Relaxed crystal structures

BaSrCuO3 (Imm2), relaxed in r2SCAN+U:
{"group": "Imm2", "cell": {"a": 3.657, "b": 4.025, "c": 12.913}, "sites": [["Ba", "2a", 0, 0, 0], ["Sr", "2a", 0, 0, 0.2927], ["Cu", "2a", 0, 0, 0.648], ["O", "2a", 0, 0, 0.4946], ["O", "2a", 0, 0, 0.7974], ["O", "2b", 0, 0.5, 0.654]]}

Cu3Ga2AlO6 (P63/mcm), relaxed in r2SCAN+U:
{"group": "P6_3/mcm", "cell": {"a": 5.067, "c": 11.433}, "sites": [["Al", "2b", 0, 0, 0], ["Ga", "4d", "1/3", "2/3", 0], ["Cu", "6g", 0.3262, 0, 0.25], ["O", "12k", 0.3229, 0, 0.0869]]}

Cu2GaAlO4 (P-3m1), relaxed in r2SCAN+U:
{"group": "P-3m1", "cell": {"a": 2.904, "c": 11.42}, "sites": [["Al", "1a", 0, 0, 0], ["Ga", "1b", 0, 0, 0.5], ["Cu", "2d", "1/3", "2/3", 0.2466], ["O", "2d", "1/3", "2/3", 0.083], ["O", "2d", "1/3", "2/3", 0.4099]]}

Cu2AlRhO4 (P-3m1), relaxed in r2SCAN+U:
{"group": "P-3m1", "cell": {"a": 2.948, "c": 11.505}, "sites": [["Al", "1a", 0, 0, 0], ["Rh", "1b", 0, 0, 0.5], ["Cu", "2d", "1/3", "2/3", 0.2441], ["O", "2d", "1/3", "2/3", 0.0814], ["O", "2d", "1/3", "2/3", 0.405]]}

Cu2ScGaO4 (P-3m1), relaxed in r2SCAN+U:
{"group": "P-3m1", "cell": {"a": 3.088, "c": 11.472}, "sites": [["Sc", "1a", 0, 0, 0], ["Ga", "1b", 0, 0, 0.5], ["Cu", "2d", "1/3", "2/3", 0.2538], ["O", "2d", "1/3", "2/3", 0.0933], ["O", "2d", "1/3", "2/3", 0.4158]]}

Cu3Sc2AlO6 (P63/mcm), relaxed in r2SCAN+U:
{"group": "P6_3/mcm", "cell": {"a": 5.358, "c": 11.379}, "sites": [["Al", "2b", 0, 0, 0], ["Sc", "4d", "1/3", "2/3", 0], ["Cu", "6g", 0.308, 0, 0.25], ["O", "12k", 0.3077, 0, 0.0877]]}

Cu2FeAlO4 (P-3m1), relaxed in r2SCAN+U:
{"group": "P-3m1", "cell": {"a": 2.932, "c": 11.462}, "sites": [["Al", "1a", 0, 0, 0], ["Fe", "1b", 0, 0, 0.5], ["Cu", "2d", "1/3", "2/3", 0.2452], ["O", "2d", "1/3", "2/3", 0.0821], ["O", "2d", "1/3", "2/3", 0.4065]]}

Cu2FeAlO4 (P2/c), relaxed in r2SCAN+U:
{"group": "P2/c", "cell": {"a": 5.948, "b": 5.912, "c": 5.078, "beta": 106.64}, "sites": [["Fe", "2e", 0, 0.1273, 0.25], ["Al", "2e", 0, 0.6206, 0.25], ["Cu", "2f", 0.5, 0.8626, 0.25], ["Cu", "2f", 0.5, 0.3841, 0.25], ["O", "4g", 0.176, 0.1392, 0.6541], ["O", "4g", 0.1725, 0.6132, 0.6317]]}

Cu2FeAlO4 (Pmn21), relaxed in r2SCAN+U:
{"group": "Pmn2_1", "cell": {"a": 6.256, "b": 5.615, "c": 5.234}, "sites": [["Cu", "4b", 0.259, 0.34, 0], ["Fe", "2a", 0, 0.1709, 0.4992], ["Al", "2a", 0, 0.8384, -0.0023], ["O", "4b", 0.2348, 0.689, 0.8989], ["O", "2a", 0, 0.1246, 0.8575], ["O", "2a", 0, 0.8687, 0.3336]]}
